Relaxed structures from a DFT study of Sb(NMe2)3 adsorbed on hydroxylated α-Al2O3(0001), with 15.3 bridging OH per nm²

They can include metastable forms and reference structures, such as a clean host or a free molecule. Learned potentials proposed many of the starting structures, and made any amorphous part.

The free adsorbate (C6H18N3Sb), relaxed in r2SCAN+rVV10:
28
C6H18N3Sb
Sb 0.12 1.246 -0.235
C 0.72 -1.504 -1.462
N 0.865 -0.072 -1.593
C 2.046 0.309 -2.335
H 1.585 -1.971 -0.965
H -0.177 -1.74 -0.888
H 0.622 -1.969 -2.452
H 2.13 1.397 -2.393
H 1.997 -0.075 -3.363
H 2.976 -0.077 -1.888
C 0.439 -0.825 2.011
N 0.606 0.556 1.616
C 1.669 1.224 2.335
H 0.173 -0.886 3.075
H 1.356 -1.417 1.868
H -0.364 -1.285 1.435
H 2.644 0.725 2.216
H 1.776 2.256 1.993
H 1.447 1.252 3.41
C -2.55 0.549 0.913
N -1.649 0.212 -0.175
C -2.362 0.089 -1.434
H -1.99 0.687 1.839
H -3.264 -0.27 1.066
H -3.139 1.461 0.723
H -1.662 -0.112 -2.246
H -2.946 0.988 -1.692
H -3.067 -0.749 -1.377

A slab (Al49C6H39N3O84Sb), relaxed in r2SCAN+rVV10 with the first 35 atoms held:
182
Lattice="12.5758 0 0 -6.2879 10.891 0 0 0 28" pbc="T T F"
Al 0.001 0 5
Al 8.085 1.556 5
Al 3.594 3.112 5
Al -0.897 4.668 5
Al 7.187 6.224 5
Al 2.696 7.78 5
Al -1.796 9.335 5
O 11.002 0.59 5.137
O 1.299 1.069 5.137
O 3.871 1.453 5.137
O 6.511 2.146 5.137
O 9.383 2.625 5.137
O -0.621 3.009 5.137
O 2.019 3.702 5.137
O 4.892 4.181 5.137
O 7.464 4.565 5.137
O -2.472 5.258 5.137
O 0.401 5.737 5.137
O 2.972 6.121 5.137
O 5.612 6.814 5.137
O -4.091 7.293 5.137
O -1.519 7.677 5.137
O 1.121 8.369 5.137
O 3.994 8.848 5.137
O 6.565 9.233 5.137
O -3.37 9.925 5.137
O -0.498 10.404 5.137
O 2.074 10.789 5.137
Al 5.391 1.038 6.002
Al 0.899 2.594 6.002
Al 8.984 4.149 6.002
Al 4.492 5.705 6.002
Al 0.001 7.261 6.002
Al -4.49 8.817 6.002
Al 3.594 10.373 6.002
Al 2.696 0.519 6.281
Al 10.78 2.075 6.281
Al 6.289 3.631 6.281
Al 1.797 5.187 6.282
Al -2.694 6.742 6.28
Al 5.39 8.299 6.281
Al 0.899 9.854 6.28
O 4.275 0.066 7.281
O 6.789 0.559 7.278
O 9.598 0.932 7.279
O -0.215 1.621 7.28
O 2.298 2.116 7.279
O 5.106 2.49 7.28
O 7.868 3.177 7.28
O 10.382 3.671 7.277
O 0.616 4.045 7.279
O 3.377 4.733 7.281
O 5.89 5.227 7.279
O 8.699 5.601 7.278
O -1.115 6.289 7.279
O 1.399 6.783 7.277
O 4.208 7.156 7.281
O 6.969 7.845 7.282
O -3.093 8.339 7.279
O -0.284 8.713 7.278
O 2.479 9.4 7.28
O 4.993 9.894 7.279
O -4.775 10.268 7.28
Al 8.087 1.554 8.149
Al 0.002 -0.001 8.152
Al 3.594 3.111 8.151
Al -0.896 4.667 8.151
Al 7.187 6.221 8.15
Al 2.695 7.777 8.152
Al -1.795 9.334 8.151
Al 5.387 1.038 8.611
Al 0.898 2.596 8.613
Al 8.982 4.15 8.609
Al 4.485 5.708 8.613
Al -0.003 7.261 8.611
Al -4.494 8.819 8.612
Al 3.591 10.371 8.611
O 8.36 0.119 9.463
O 11.187 0.476 9.469
O 1.114 0.967 9.469
O 3.87 1.678 9.464
O 6.695 2.032 9.468
O 9.195 2.518 9.463
O -0.625 3.23 9.457
O 2.205 3.591 9.475
O 4.707 4.079 9.469
O 7.465 4.788 9.461
O -2.289 5.144 9.467
O 0.21 5.633 9.461
O 2.966 6.34 9.466
O 5.795 6.699 9.474
O 8.298 7.188 9.466
O -1.522 7.902 9.463
O 1.304 8.258 9.465
O 3.807 8.743 9.465
O 6.564 9.457 9.467
O -3.187 9.815 9.47
O -0.684 10.3 9.467
Al 2.697 0.52 10.388
Al 10.78 2.073 10.379
Al 6.293 3.627 10.379
Al 1.783 5.184 10.405
Al -2.691 6.74 10.383
Al 5.39 8.298 10.391
Al 0.9 9.85 10.386
Al 12.555 0.022 10.725
Al 8.064 1.571 10.72
Al 3.575 3.135 10.721
Al -0.914 4.683 10.723
Al 7.168 6.245 10.721
Al 2.67 7.796 10.721
Al -1.819 9.356 10.722
O 6.939 0.442 11.611
H 4.827 0.599 11.649
O 9.607 1.096 11.566
O -0.42 1.548 11.627
O 2.459 2.003 11.623
H 0.327 2.172 11.639
O 5.117 2.657 11.567
O 7.672 3.095 11.627
O -2.047 3.55 11.605
H 8.435 3.698 11.641
O 0.618 4.224 11.569
O 3.182 4.662 11.639
O 6.067 5.097 11.625
H 3.918 5.3 11.627
O 8.709 5.768 11.569
O -1.321 6.212 11.623
O 1.544 6.673 11.606
H -0.56 6.818 11.634
O 4.213 7.322 11.563
O 6.765 7.764 11.631
O -2.944 8.223 11.611
O -0.278 8.879 11.569
O 2.273 9.319 11.628
O 5.145 9.779 11.615
H 3.026 9.934 11.649
O -4.766 10.44 11.572
O -2.217 10.879 11.63
H 7.52 8.377 11.652
H 7.341 0.153 12.434
H 2.886 1.704 12.431
H -1.624 3.242 12.41
H 6.542 4.758 12.39
H -2.541 7.937 12.434
H 5.544 9.482 12.437
H 9.772 1.362 12.469
H 5.269 2.922 12.474
H 0.761 4.476 12.504
H 8.87 6.045 12.471
H 1.89 6.413 12.465
H 4.332 7.582 12.476
H -0.107 9.137 12.474
H -4.601 10.709 12.476
H 5.075 5.816 13.572
H -0.509 6.229 13.974
H 0.214 2.708 14.214
H -1.066 3.934 14.17
N 0.862 4.708 14.366
C 4.867 6.262 14.544
H 1.096 6.793 14.46
H 5.104 7.333 14.472
C -0.113 3.662 14.64
C 0.335 6.036 14.647
Sb 2.814 4.139 14.694
N 3.465 6.094 14.904
H 5.566 5.843 15.289
H -0.309 3.513 15.711
H -0.022 6.149 15.682
H 3.439 7.797 16.117
C 3.205 6.727 16.188
H 4.098 2.154 16.418
H 2.158 6.635 16.471
N 2.554 3.555 16.633
H 3.814 6.308 17.005
H 0.958 4.812 17.128
C 3.459 2.58 17.196
C 1.652 4.121 17.604
H 2.91 1.751 17.666
H 4.117 3.013 17.965
H 1.058 3.334 18.092
H 2.18 4.671 18.399

A slab (Al49C6H39N3O84Sb), relaxed in r2SCAN+rVV10 with the first 35 atoms held:
182
Lattice="12.5758 0 0 -6.2879 10.891 0 0 0 28" pbc="T T F"
Al 0.001 0 5
Al 8.085 1.556 5
Al 3.594 3.112 5
Al -0.897 4.668 5
Al 7.187 6.224 5
Al 2.696 7.78 5
Al -1.796 9.335 5
O 11.002 0.59 5.137
O 1.299 1.069 5.137
O 3.871 1.453 5.137
O 6.511 2.146 5.137
O 9.383 2.625 5.137
O -0.621 3.009 5.137
O 2.019 3.702 5.137
O 4.892 4.181 5.137
O 7.464 4.565 5.137
O -2.472 5.258 5.137
O 0.401 5.737 5.137
O 2.972 6.121 5.137
O 5.612 6.814 5.137
O -4.091 7.293 5.137
O -1.519 7.677 5.137
O 1.121 8.369 5.137
O 3.994 8.848 5.137
O 6.565 9.233 5.137
O -3.37 9.925 5.137
O -0.498 10.404 5.137
O 2.074 10.789 5.137
Al 5.391 1.038 6.002
Al 0.899 2.594 6.002
Al 8.984 4.149 6.002
Al 4.492 5.705 6.002
Al 0.001 7.261 6.002
Al -4.49 8.817 6.002
Al 3.594 10.373 6.002
Al 2.696 0.519 6.281
Al 10.78 2.075 6.281
Al 6.289 3.631 6.281
Al 1.797 5.187 6.281
Al -2.694 6.742 6.28
Al 5.39 8.299 6.281
Al 0.899 9.854 6.28
O 4.275 0.065 7.28
O 6.788 0.559 7.277
O 9.599 0.933 7.279
O -0.216 1.621 7.281
O 2.297 2.115 7.279
O 5.106 2.489 7.278
O 7.868 3.177 7.28
O 10.382 3.671 7.277
O 0.615 4.044 7.28
O 3.376 4.733 7.282
O 5.89 5.227 7.278
O 8.699 5.601 7.278
O -1.114 6.288 7.28
O 1.4 6.782 7.278
O 4.208 7.156 7.28
O 6.97 7.845 7.281
O -3.093 8.338 7.278
O -0.283 8.711 7.279
O 2.479 9.4 7.279
O 4.993 9.895 7.279
O -4.775 10.269 7.28
Al -1.795 9.333 8.149
Al 0.001 0 8.151
Al 8.086 1.555 8.152
Al 3.594 3.11 8.151
Al -0.899 4.665 8.152
Al 7.188 6.222 8.151
Al 2.696 7.778 8.151
Al 5.389 1.038 8.61
Al 0.892 2.596 8.613
Al 8.98 4.149 8.611
Al 4.488 5.706 8.612
Al -0.002 7.259 8.611
Al -4.494 8.816 8.611
Al 3.592 10.376 8.613
O 8.357 0.118 9.455
O 11.19 0.478 9.473
O 1.114 0.967 9.469
O 3.871 1.676 9.462
O 6.694 2.032 9.468
O 9.193 2.521 9.463
O -0.628 3.228 9.466
O 2.201 3.587 9.474
O 4.705 4.076 9.466
O 7.461 4.789 9.462
O -2.29 5.146 9.465
O 0.213 5.631 9.464
O 2.971 6.345 9.466
O 5.795 6.703 9.469
O 8.298 7.188 9.466
O -1.522 7.899 9.462
O 1.305 8.255 9.467
O 3.808 8.746 9.469
O 6.565 9.457 9.464
O -3.187 9.812 9.467
O -0.686 10.297 9.462
Al 2.7 0.515 10.379
Al 10.766 2.072 10.404
Al 6.291 3.627 10.383
Al 1.796 5.186 10.39
Al -2.694 6.739 10.386
Al 5.391 8.299 10.386
Al 0.898 9.852 10.377
Al 12.559 0.022 10.72
Al 8.07 1.571 10.726
Al 3.574 3.133 10.722
Al -0.925 4.683 10.721
Al 7.163 6.244 10.722
Al 2.674 7.801 10.724
Al -1.818 9.35 10.72
O 6.935 0.439 11.604
H 4.841 0.587 11.64
O 9.605 1.104 11.559
O -0.41 1.55 11.639
O 2.472 1.986 11.627
H 0.327 2.186 11.629
O 5.115 2.656 11.569
O 7.66 3.099 11.624
O -2.047 3.559 11.609
H 8.422 3.705 11.642
O 0.619 4.212 11.561
O 3.172 4.652 11.631
O 6.039 5.111 11.61
O 8.704 5.767 11.568
O -1.321 6.208 11.627
O 1.551 6.668 11.615
H -0.568 6.822 11.648
O 4.216 7.33 11.572
O 6.766 7.767 11.629
O -2.943 8.221 11.61
H 7.523 8.377 11.647
O -0.275 8.875 11.564
O 2.272 9.327 11.624
O 5.156 9.782 11.628
H 3.016 9.955 11.635
O -4.763 10.436 11.565
O -2.21 10.874 11.627
H 3.926 5.265 11.652
H 7.351 0.132 12.413
H 2.942 1.647 12.393
H 6.441 4.824 12.433
H 1.953 6.37 12.435
H -2.544 7.932 12.434
H 5.597 9.473 12.425
H 9.785 1.282 12.505
H 5.279 2.927 12.471
H -1.694 3.3 12.465
H 0.733 4.481 12.472
H 8.877 6.022 12.473
H 4.382 7.6 12.474
H -0.107 9.138 12.468
H -4.614 10.697 12.474
H 1.521 2.818 13.583
H 8.451 2.785 13.983
H 8.105 0.427 14.181
H 3.206 10.225 14.213
N 9.952 1.385 14.365
H 10.001 3.481 14.472
H 1.423 4.334 14.484
C 9.084 0.252 14.643
C 1.26 3.249 14.55
Sb 11.948 0.984 14.665
C 9.309 2.658 14.654
N -0.135 2.984 14.884
H 1.97 2.879 15.31
H 8.908 0.086 15.716
H 8.946 2.732 15.691
H -0.291 4.669 16.112
C -0.451 3.585 16.171
H -1.492 3.418 16.441
H -5.457 9.995 16.363
N 11.755 0.371 16.603
H 0.177 3.2 16.989
H 10.063 1.486 17.124
C 6.457 10.364 17.151
C 10.818 0.852 17.587
H 5.985 9.49 17.624
H -5.49 10.847 17.914
H 10.297 0.013 18.074
H 11.306 1.437 18.382

A slab (Al49C6H39N3O84Sb), relaxed in r2SCAN+rVV10 with the first 35 atoms held:
182
Lattice="12.5758 0 0 -6.2879 10.891 0 0 0 28" pbc="T T F"
Al 0.001 0 5
Al 8.085 1.556 5
Al 3.594 3.112 5
Al -0.897 4.668 5
Al 7.187 6.224 5
Al 2.696 7.78 5
Al -1.796 9.335 5
O 11.002 0.59 5.137
O 1.299 1.069 5.137
O 3.871 1.453 5.137
O 6.511 2.146 5.137
O 9.383 2.625 5.137
O -0.621 3.009 5.137
O 2.019 3.702 5.137
O 4.892 4.181 5.137
O 7.464 4.565 5.137
O -2.472 5.258 5.137
O 0.401 5.737 5.137
O 2.972 6.121 5.137
O 5.612 6.814 5.137
O -4.091 7.293 5.137
O -1.519 7.677 5.137
O 1.121 8.369 5.137
O 3.994 8.848 5.137
O 6.565 9.233 5.137
O -3.37 9.925 5.137
O -0.498 10.404 5.137
O 2.074 10.789 5.137
Al 5.391 1.038 6.002
Al 0.899 2.594 6.002
Al 8.984 4.149 6.002
Al 4.492 5.705 6.002
Al 0.001 7.261 6.002
Al -4.49 8.817 6.002
Al 3.594 10.373 6.002
Al 2.696 0.519 6.281
Al 10.78 2.075 6.281
Al 6.289 3.631 6.281
Al 1.797 5.187 6.28
Al -2.695 6.743 6.281
Al 5.391 8.298 6.281
Al 0.899 9.854 6.28
O 4.275 0.065 7.28
O 6.789 0.559 7.277
O 9.598 0.933 7.278
O -0.216 1.622 7.282
O 2.297 2.116 7.278
O 5.107 2.488 7.278
O 7.868 3.177 7.281
O 10.382 3.67 7.279
O 0.614 4.045 7.278
O 3.375 4.734 7.278
O 5.891 5.227 7.277
O 8.699 5.6 7.28
O -1.115 6.289 7.28
O 1.399 6.783 7.278
O 4.208 7.156 7.279
O 6.97 7.845 7.281
O -3.092 8.338 7.279
O -0.283 8.712 7.28
O 2.479 9.4 7.28
O 4.993 9.894 7.279
O -4.774 10.268 7.279
Al -0.896 4.667 8.148
Al 2.697 7.777 8.15
Al 8.085 1.553 8.15
Al 3.595 3.112 8.15
Al 7.187 6.222 8.153
Al -1.796 9.335 8.152
Al -6.285 10.89 8.152
Al 5.385 1.038 8.612
Al 0.898 2.591 8.612
Al 8.977 4.15 8.612
Al 4.49 5.704 8.61
Al -0.003 7.263 8.61
Al -4.492 8.818 8.613
Al 3.593 10.373 8.61
O 8.363 0.12 9.461
O 11.186 0.476 9.469
O 1.111 0.961 9.467
O 3.864 1.673 9.459
O 6.694 2.031 9.469
O 9.198 2.521 9.466
O -0.618 3.235 9.468
O 2.197 3.592 9.47
O 4.7 4.075 9.455
O 7.459 4.786 9.466
O -2.29 5.146 9.468
O 0.215 5.636 9.466
O 2.972 6.343 9.466
O 5.796 6.702 9.468
O 8.297 7.187 9.468
O -1.521 7.9 9.464
O 1.306 8.255 9.469
O 3.808 8.743 9.466
O 6.565 9.454 9.467
O -3.186 9.813 9.471
O -0.683 10.299 9.464
Al 2.697 0.519 10.402
Al 10.781 2.073 10.384
Al 6.278 3.624 10.395
Al 1.8 5.183 10.384
Al -2.696 6.743 10.387
Al 5.393 8.295 10.386
Al 0.901 9.852 10.379
Al 12.557 0.018 10.723
Al 8.063 1.577 10.72
Al 3.574 3.116 10.719
Al -0.924 4.69 10.714
Al 7.162 6.238 10.725
Al 2.675 7.8 10.721
Al -1.815 9.359 10.722
O 6.95 0.433 11.61
O 9.606 1.1 11.569
O -0.421 1.544 11.621
O 2.439 1.999 11.597
H 0.345 2.143 11.633
O 5.111 2.67 11.566
O 7.665 3.098 11.63
O -2.042 3.555 11.612
H 8.415 3.716 11.644
O 0.61 4.244 11.602
O 3.179 4.645 11.627
O 6.025 5.116 11.597
H 3.941 5.25 11.636
O 8.705 5.765 11.571
O -1.321 6.211 11.628
O 1.566 6.663 11.626
H -0.577 6.838 11.644
O 4.215 7.325 11.572
O 6.765 7.762 11.632
O -2.941 8.224 11.611
O -0.273 8.873 11.566
O 2.276 9.321 11.628
O 5.145 9.777 11.615
H 3.031 9.934 11.646
O -4.769 10.433 11.579
O -2.216 10.873 11.63
H 4.803 0.623 11.662
H 7.519 8.376 11.652
H 7.376 0.116 12.41
H -1.623 3.266 12.427
H 0.696 4.696 12.443
H 6.357 4.817 12.446
H 2.011 6.376 12.428
H -2.542 7.937 12.436
H 5.558 9.485 12.431
H 9.769 1.376 12.47
H 2.733 1.796 12.499
H 5.214 2.991 12.477
H 8.867 6.031 12.475
H 4.373 7.608 12.473
H -0.108 9.144 12.468
H -4.569 10.709 12.474
H 0.928 2.931 13.674
H 6.701 1.806 13.78
H 5.059 1.219 14.015
H 0.699 1.255 14.123
H 7.301 4.031 14.198
C 5.823 1.877 14.43
N 5.366 3.26 14.411
C 1.14 2.201 14.455
N 2.585 2.047 14.63
H 6.081 5.22 14.71
C 6.413 4.183 14.826
Sb 3.479 3.907 14.888
H 2.438 0.083 15.345
H 6.106 1.522 15.433
H 0.622 2.496 15.384
C 2.837 1.054 15.667
H 3.902 0.93 15.849
H 6.718 4.05 15.875
H 2.353 1.311 16.622
N 3.74 3.989 16.906
H 2.304 5.509 17.048
H 5.229 2.531 17.064
C 4.583 3.132 17.702
C 2.896 4.857 17.695
H 4.004 2.445 18.338
H 2.195 4.295 18.331
H 5.228 3.726 18.366
H 3.494 5.5 18.357

A slab (Al49C6H39N3O84Sb), relaxed in r2SCAN+rVV10 with the first 35 atoms held:
182
Lattice="12.5758 0 0 -6.2879 10.891 0 0 0 28" pbc="T T F"
Al 0.001 0 5
Al 8.085 1.556 5
Al 3.594 3.112 5
Al -0.897 4.668 5
Al 7.187 6.224 5
Al 2.696 7.78 5
Al -1.796 9.335 5
O 11.002 0.59 5.137
O 1.299 1.069 5.137
O 3.871 1.453 5.137
O 6.511 2.146 5.137
O 9.383 2.625 5.137
O -0.621 3.009 5.137
O 2.019 3.702 5.137
O 4.892 4.181 5.137
O 7.464 4.565 5.137
O -2.472 5.258 5.137
O 0.401 5.737 5.137
O 2.972 6.121 5.137
O 5.612 6.814 5.137
O -4.091 7.293 5.137
O -1.519 7.677 5.137
O 1.121 8.369 5.137
O 3.994 8.848 5.137
O 6.565 9.233 5.137
O -3.37 9.925 5.137
O -0.498 10.404 5.137
O 2.074 10.789 5.137
Al 5.391 1.038 6.002
Al 0.899 2.594 6.002
Al 8.984 4.149 6.002
Al 4.492 5.705 6.002
Al 0.001 7.261 6.002
Al -4.49 8.817 6.002
Al 3.594 10.373 6.002
Al 2.695 0.52 6.28
Al 10.78 2.075 6.28
Al 6.288 3.631 6.282
Al 1.798 5.186 6.281
Al -2.695 6.742 6.281
Al 5.391 8.298 6.282
Al 0.899 9.855 6.28
O 4.275 0.063 7.278
O 6.789 0.558 7.277
O 9.597 0.933 7.279
O -0.218 1.622 7.279
O 2.295 2.117 7.274
O 5.106 2.488 7.279
O 7.869 3.178 7.281
O 10.382 3.672 7.278
O 0.614 4.046 7.278
O 3.377 4.732 7.282
O 5.891 5.226 7.28
O 8.699 5.601 7.281
O -1.114 6.289 7.281
O 1.4 6.783 7.279
O 4.21 7.156 7.279
O 6.971 7.844 7.283
O -3.092 8.338 7.279
O -0.282 8.712 7.279
O 2.479 9.4 7.281
O 4.993 9.894 7.279
O -4.774 10.267 7.28
Al -0.897 4.666 8.149
Al -1.795 9.335 8.146
Al 0.001 0.001 8.15
Al 8.085 1.555 8.15
Al 3.592 3.109 8.156
Al 7.186 6.22 8.155
Al 2.7 7.777 8.151
Al 5.387 1.044 8.61
Al 0.896 2.596 8.609
Al 8.978 4.15 8.613
Al 4.491 5.7 8.616
Al 0.001 7.261 8.609
Al -4.495 8.817 8.611
Al 3.592 10.373 8.611
O 3.855 1.667 9.448
O 8.362 0.12 9.465
O 11.185 0.476 9.469
O 1.106 0.964 9.455
O 6.702 2.033 9.465
O 9.201 2.52 9.465
O -0.622 3.234 9.463
O 2.202 3.588 9.468
O 4.703 4.07 9.471
O 7.463 4.789 9.469
O -2.288 5.146 9.469
O 0.215 5.633 9.466
O 2.972 6.346 9.464
O 5.798 6.702 9.471
O 8.301 7.191 9.471
O -1.519 7.9 9.461
O 1.306 8.258 9.467
O 3.808 8.745 9.467
O 6.566 9.455 9.467
O -3.187 9.808 9.474
O -0.684 10.303 9.465
Al 2.684 0.52 10.374
Al 10.783 2.072 10.385
Al 6.286 3.628 10.408
Al 1.801 5.183 10.384
Al -2.692 6.74 10.38
Al 5.391 8.297 10.388
Al 0.902 9.855 10.381
Al 12.559 0.02 10.723
Al 8.067 1.581 10.719
Al 3.575 3.123 10.735
Al -0.919 4.686 10.72
Al 7.167 6.244 10.73
Al 2.673 7.801 10.722
Al -1.813 9.35 10.712
O 5.12 2.674 11.533
O 4.09 -0.001 11.618
O 6.941 0.451 11.621
H 4.848 0.607 11.552
O 9.605 1.099 11.569
O -0.421 1.544 11.626
O 2.436 1.995 11.594
H 0.335 2.157 11.643
O 7.673 3.101 11.629
O -2.042 3.555 11.612
H 8.425 3.717 11.648
O 0.62 4.214 11.572
O 3.163 4.656 11.624
O 6.035 5.123 11.607
H 3.929 5.255 11.646
O 8.714 5.774 11.572
O -1.312 6.212 11.627
O 1.547 6.669 11.611
H -0.547 6.813 11.637
O 4.213 7.329 11.572
O 6.767 7.77 11.633
O -2.912 8.22 11.637
O -0.27 8.885 11.561
O 2.274 9.327 11.628
O 5.147 9.78 11.615
H 3.032 9.937 11.645
O -4.762 10.459 11.578
H 7.51 8.397 11.651
H 7.372 0.129 12.418
H -1.634 3.265 12.431
H 6.366 4.798 12.446
H 1.955 6.378 12.43
H -2.43 7.872 12.393
H 5.558 9.49 12.433
H 9.772 1.371 12.471
H 2.705 1.684 12.463
H 5.276 2.412 12.455
H 0.779 4.495 12.472
H 8.87 6.045 12.476
H 4.377 7.598 12.475
H -0.12 9.143 12.472
H -4.604 10.81 12.463
H -3.904 9.1 13.638
H 4.525 3.954 13.939
H 3.162 2.873 14.095
H 6.822 3.091 14.182
N 5.052 1.961 14.3
H -5.401 9.702 14.35
N 2.514 0.139 14.504
C 4.152 3.086 14.496
C -4.312 9.661 14.479
Sb -1.69 10.858 14.54
H 7.06 1.405 14.617
C 6.399 2.265 14.766
H -4.121 9.114 15.417
H 0.82 0.916 15.452
C 1.9 0.84 15.628
H 4.05 3.385 15.551
H 2.293 1.849 15.734
H 6.432 2.53 15.833
H -0.664 8.805 16.354
H 2.046 0.312 16.582
N -1.381 10.764 16.555
H 4.347 1.83 17.035
C -0.851 9.551 17.132
C 4.703 0.922 17.521
H 0.101 9.733 17.655
H -1.543 9.102 17.86
H 5.639 1.168 18.047
H 3.964 0.643 18.288

A slab (Al49C6H39N3O84Sb), relaxed in r2SCAN+rVV10 with the first 35 atoms held:
182
Lattice="12.5758 0 0 -6.2879 10.891 0 0 0 28" pbc="T T F"
Al 0.001 0 5
Al 8.085 1.556 5
Al 3.594 3.112 5
Al -0.897 4.668 5
Al 7.187 6.224 5
Al 2.696 7.78 5
Al -1.796 9.335 5
O 11.002 0.59 5.137
O 1.299 1.069 5.137
O 3.871 1.453 5.137
O 6.511 2.146 5.137
O 9.383 2.625 5.137
O -0.621 3.009 5.137
O 2.019 3.702 5.137
O 4.892 4.181 5.137
O 7.464 4.565 5.137
O -2.472 5.258 5.137
O 0.401 5.737 5.137
O 2.972 6.121 5.137
O 5.612 6.814 5.137
O -4.091 7.293 5.137
O -1.519 7.677 5.137
O 1.121 8.369 5.137
O 3.994 8.848 5.137
O 6.565 9.233 5.137
O -3.37 9.925 5.137
O -0.498 10.404 5.137
O 2.074 10.789 5.137
Al 5.391 1.038 6.002
Al 0.899 2.594 6.002
Al 8.984 4.149 6.002
Al 4.492 5.705 6.002
Al 0.001 7.261 6.002
Al -4.49 8.817 6.002
Al 3.594 10.373 6.002
Al 2.696 0.519 6.281
Al 10.78 2.075 6.281
Al 6.289 3.631 6.281
Al 1.797 5.187 6.281
Al -2.694 6.743 6.281
Al 5.39 8.298 6.281
Al 0.899 9.854 6.281
O 4.275 0.065 7.282
O 6.789 0.559 7.279
O 9.598 0.933 7.279
O -0.216 1.621 7.281
O 2.298 2.115 7.279
O 5.106 2.489 7.279
O 7.868 3.177 7.281
O 10.382 3.671 7.277
O 0.615 4.045 7.279
O 3.376 4.733 7.28
O 5.89 5.227 7.277
O 8.699 5.601 7.278
O -1.115 6.289 7.279
O 1.399 6.783 7.278
O 4.208 7.156 7.28
O 6.97 7.845 7.281
O -3.092 8.339 7.279
O -0.283 8.712 7.279
O 2.478 9.4 7.28
O 4.992 9.894 7.278
O -4.774 10.268 7.28
Al -0.896 4.667 8.148
Al 7.187 6.222 8.15
Al 8.086 1.554 8.152
Al 3.594 3.111 8.15
Al 2.696 7.778 8.152
Al -1.795 9.334 8.152
Al -6.287 10.89 8.151
Al 5.388 1.037 8.612
Al 0.896 2.594 8.612
Al 8.98 4.15 8.61
Al 4.487 5.706 8.612
Al -0.002 7.262 8.611
Al -4.494 8.818 8.612
Al 3.59 10.373 8.612
O 8.36 0.12 9.464
O 11.186 0.478 9.467
O 1.113 0.965 9.469
O 3.869 1.676 9.465
O 6.693 2.033 9.469
O 9.196 2.52 9.466
O -0.625 3.232 9.46
O 2.202 3.587 9.471
O 4.706 4.076 9.464
O 7.463 4.788 9.462
O -2.289 5.147 9.466
O 0.214 5.634 9.464
O 2.967 6.342 9.464
O 5.797 6.7 9.468
O 8.3 7.188 9.466
O -1.521 7.901 9.464
O 1.304 8.256 9.47
O 3.805 8.743 9.464
O 6.563 9.457 9.464
O -3.187 9.813 9.471
O -0.684 10.299 9.468
Al 2.696 0.518 10.388
Al 10.779 2.073 10.386
Al 6.29 3.629 10.385
Al 1.795 5.184 10.395
Al -2.692 6.742 10.386
Al 5.389 8.296 10.386
Al 0.901 9.851 10.388
Al 12.553 0.021 10.723
Al 8.061 1.576 10.723
Al 3.575 3.13 10.719
Al -0.923 4.687 10.714
Al 7.168 6.245 10.72
Al 2.669 7.793 10.725
Al -1.817 9.356 10.724
O 6.938 0.442 11.61
O 9.603 1.1 11.568
O -0.424 1.542 11.63
O 2.455 2 11.623
O 5.114 2.662 11.574
O 7.665 3.099 11.628
O -2.046 3.555 11.607
H 8.422 3.709 11.645
O 0.613 4.213 11.564
O 3.177 4.652 11.623
O 6.05 5.113 11.614
H 3.92 5.279 11.631
O 8.709 5.768 11.567
O -1.318 6.207 11.629
O 1.558 6.661 11.629
H -0.563 6.821 11.648
O 4.216 7.317 11.558
O 6.768 7.768 11.624
O -2.941 8.223 11.612
H 7.519 8.386 11.645
O -0.275 8.877 11.568
O 2.274 9.318 11.63
O 5.135 9.78 11.605
H 3.028 9.931 11.649
O -4.769 10.436 11.571
O -2.217 10.878 11.631
H 4.826 0.6 11.653
H 0.326 2.159 11.657
H 7.332 0.159 12.439
H 2.882 1.694 12.428
H -1.646 3.272 12.433
H 6.468 4.798 12.42
H -2.543 7.935 12.437
H 5.51 9.505 12.445
H 9.77 1.363 12.473
H 5.251 2.964 12.474
H 0.735 4.543 12.453
H 8.879 6.023 12.473
H 1.95 6.408 12.473
H 4.357 7.588 12.465
H -0.101 9.126 12.475
H -4.608 10.705 12.475
H 1.962 3.975 13.838
H 5.718 7.941 13.865
H 0.686 5.105 14.372
H 4.017 7.844 14.435
C 1.632 4.62 14.658
C 5.064 7.829 14.747
Sb 4.543 4.841 14.868
N 2.64 5.628 14.941
H 7.428 6.614 14.946
H 5.225 8.705 15.39
H 1.404 3.983 15.53
N 5.358 6.617 15.492
H 5.091 2.121 15.843
C 6.77 6.545 15.829
H 1.372 7.059 15.799
C 2.242 6.449 16.073
H 6.986 5.615 16.356
H 3.05 7.115 16.371
H 7.032 7.378 16.493
N 4.86 4.021 16.697
C 4.947 2.585 16.823
H 1.958 5.845 16.949
H 4.043 2.145 17.272
H 5.798 2.296 17.456
H 4.627 5.782 17.79
C 4.664 4.704 17.953
H 3.737 4.392 18.457
H 5.495 4.494 18.642

The free adsorbate (C6H18N3Sb), relaxed in r2SCAN+rVV10:
28
C6H18N3Sb
Sb 0.476 -0.599 -1.022
C -0.161 -1.034 1.949
N 0.414 -1.6 0.748
C 1.463 -2.557 1.024
H 0.59 -0.528 2.576
H -0.937 -0.314 1.689
H -0.619 -1.823 2.56
H 1.886 -2.943 0.093
H 1.066 -3.412 1.587
H 2.287 -2.13 1.617
C 0.56 2.093 0.455
N 1.097 1.297 -0.625
C 2.457 1.654 -0.966
H 0.535 3.154 0.171
H 1.161 2.014 1.375
H -0.46 1.78 0.681
H 3.149 1.563 -0.113
H 2.832 1.016 -1.77
H 2.507 2.693 -1.315
C -1.95 1.017 -1.681
N -1.478 -0.025 -0.787
C -2.452 -1.096 -0.659
H -1.186 1.785 -1.803
H -2.843 1.49 -1.256
H -2.227 0.64 -2.68
H -2.058 -1.891 -0.026
H -2.745 -1.534 -1.628
H -3.364 -0.708 -0.191
